Relaxed structures: amorphous In58Sn26Ga16 oxide

A learned potential made each cell by melting and quenching, and DFT then relaxed it at 0 K.

A cell of the glass, with its volume free (Ga6In22O62Sn10), relaxed in r2SCAN+rVV10:
100
Lattice="10.9104 0 0 0 10.9104 0 0 0 10.9104" pbc="T T T"
O 8.241 6.729 0.2
Sn 4.997 4.258 0.426
Sn 4.491 9.206 0.438
O 8.728 9.781 0.417
O 5.531 0.217 0.542
O 10.562 0.992 0.502
O 2.259 1.688 0.84
Sn 1.518 8.32 0.94
O 10.744 7.133 0.953
In 8.035 4.708 1.075
Ga 9.076 8.12 1.122
O 7.443 2.067 1.275
O 4.668 2.52 1.541
O 3.5 4.894 1.583
O 2.831 9.737 1.7
In 8.993 0.576 1.824
O 5.383 7.952 1.811
In 1.174 0.342 2.027
O 0.112 9.432 1.989
O 6.216 4.792 2.077
O 0.742 3.342 2.223
In 0.658 5.434 2.217
Sn 5.905 1.181 2.48
In 2.876 2.983 2.538
O 9.472 5.124 2.465
O 2.027 7.011 2.493
In 4.06 6.602 2.753
O 8.515 8.043 2.902
O 4.951 10.426 3.063
O 7.454 10.896 3.054
In 6.586 8.987 3.236
O 10.426 0.898 3.307
O 2.449 1.096 3.579
Ga 5.921 4.225 3.845
In 10.328 8.805 3.792
O 5.576 2.398 4.111
O 0.085 6.792 4.228
Sn 3.315 10.224 4.201
In 0.379 2.572 4.277
O 2.099 3.997 4.266
O 4.573 5.334 4.422
In 9.129 5.708 4.394
O 3.758 8.115 4.408
O 1.386 9.572 4.617
O 7.379 4.621 4.83
O 6.546 7.943 5.035
In 1.88 7.439 5.115
O 9.957 3.911 5.181
O 9.278 9.575 5.37
O 4.413 10.552 5.79
In 8.254 3.078 5.896
Sn 3.196 4.213 5.923
O 7.347 1.26 6.092
O 0.186 1.56 6.09
Ga 7.995 8.429 6.073
In 5.092 1.515 6.2
O 8.957 6.843 6.175
In 4.917 7.229 6.193
O 3.075 2.171 6.268
In 0.156 10.384 6.347
O 3.059 6.186 6.392
O 5.094 3.712 6.76
O 0.78 8.281 6.789
O 1.634 4.118 7.261
Sn 10.466 6.865 7.501
O 7.088 9.152 7.535
Sn 1.475 2.022 7.607
O 3.955 8.476 7.61
Sn 7.707 0.196 7.739
O 6.238 6.317 7.763
O 7.706 3.441 7.924
O 9.579 10.463 7.878
O 1.551 10.87 7.865
O 5.719 0.513 8.15
O 10 5.067 8.274
Sn 5.93 4.421 8.433
Ga 5.067 9.695 8.386
In 2.153 8.847 8.677
O 10.711 2.245 8.875
Ga 9.3 3.423 8.868
O 1.119 6.782 8.871
O 9.341 7.673 8.936
In 2.234 5.004 9.074
O 2.425 2.636 9.308
In 7.277 7.406 9.29
O 8.156 1.06 9.508
O 4.227 4.96 9.53
O 3.686 10.274 9.692
O 5.43 2.635 9.911
O 5.866 8.785 9.882
In 10.104 10.578 9.857
In 10.254 5.99 10.196
O 0.83 9.348 10.219
In 3.707 1.342 10.309
O 6.661 4.885 10.298
Ga 6.717 1.41 10.536
O 9.428 3.914 10.663
O 3.108 7.806 10.707
O 1.075 4.849 10.848
In 0.59 2.801 10.906

A cell of the glass, with its volume free (Ga6In22O62Sn10), relaxed in r2SCAN+rVV10:
100
Lattice="10.9437 0 0 0 10.9437 0 0 0 10.9437" pbc="T T T"
In 4.135 9.62 0.173
In 0.654 3.92 0.373
In 8.561 0.322 0.464
O 6.203 3.281 0.501
In 10.668 8.48 0.467
O 10.707 10.599 0.472
O 4.258 5.492 0.575
Sn 7.283 7.951 0.714
O 1.296 7.056 0.958
O 2.5 3.523 1.308
In 7.785 4.514 1.268
O 8.698 9.216 1.293
Ga 5.465 1.823 1.4
O 9.89 4.312 1.44
O 5.784 9.121 1.42
O 1.68 0.783 1.742
O 6.889 0.778 1.778
O 3.352 8.618 1.931
O 7.172 6.424 1.98
O 9.525 1.35 2.255
In 4.018 4.647 2.465
O 0.438 8.995 2.59
Sn 0.037 0.013 2.662
Ga 1.936 7.653 2.836
O 4.504 2.469 2.877
In 2.347 2.148 3.106
O 7.709 3.951 3.254
Sn 4.867 9.109 3.312
In 9.731 3.356 3.357
O 2.63 5.867 3.452
O 0.846 3.542 3.556
In 7.796 0.696 3.669
O 0.438 6.89 3.863
O 3.94 10.819 3.932
O 6.691 9.883 4.042
In 6.957 5.8 4.079
O 9.481 10.314 4.094
O 5.045 5.001 4.215
In 10.077 8.346 4.338
O 1.073 0.569 4.393
O 3.065 8.273 4.443
O 5.697 7.632 4.543
Sn 1.034 5.182 4.671
O 9.241 1.976 4.868
In 4.662 1.549 5.006
O 8.37 7.353 5.049
O 2.943 2.789 5.137
O 10.02 4.836 5.12
O 6.629 1.59 5.271
In 3.983 6.458 5.327
In 2.423 10.083 5.352
Ga 6.98 8.794 5.539
In 10.167 0.304 5.93
O 0.268 9.295 5.945
O 7.404 5.005 6.003
In 7.907 2.969 6.154
O 2.255 5.529 6.259
Ga 9.05 5.965 6.282
O 3.437 0.645 6.642
O 5.772 9.741 6.728
Sn 2.057 2.184 6.862
O 8.276 9.361 6.885
O 10.795 6.616 7.064
O 0.609 3.552 7.214
O 4.961 6.812 7.2
O 2.631 9.003 7.171
O 8.714 1.059 7.315
O 0.556 0.952 7.408
Sn 0.823 8.376 7.672
Sn 7.092 10.857 7.892
O 8.369 6.479 8.009
In 4.475 8.632 8.049
O 8.487 3.615 8.066
Sn 1.168 5.262 8.058
O 6.115 1.617 8.319
O 3.073 2.59 8.53
In 10.112 2.273 8.611
In 6.285 5.991 8.552
In 4.05 0.828 8.84
In 8.632 8.464 8.811
O 5.421 4.163 8.898
O 1.702 7.021 8.891
O 10.636 8.986 9.15
O 5.222 10.162 9.288
Sn 7.041 3.051 9.471
O 10.687 4.736 9.489
Ga 9.169 5.663 9.53
O 7.971 10.278 9.608
O 6.726 7.73 9.727
O 2.262 4.786 9.803
O 4.026 7.872 9.977
O 2.553 10.537 10.022
O 8.611 2.064 10.244
O 0.588 2.152 10.179
O 7.632 4.96 10.182
In 3.913 3.585 10.35
Sn 2.766 6.577 10.653
O 9.196 7.162 10.663
Ga 1.291 0.606 10.849
O 4.308 1.522 10.928
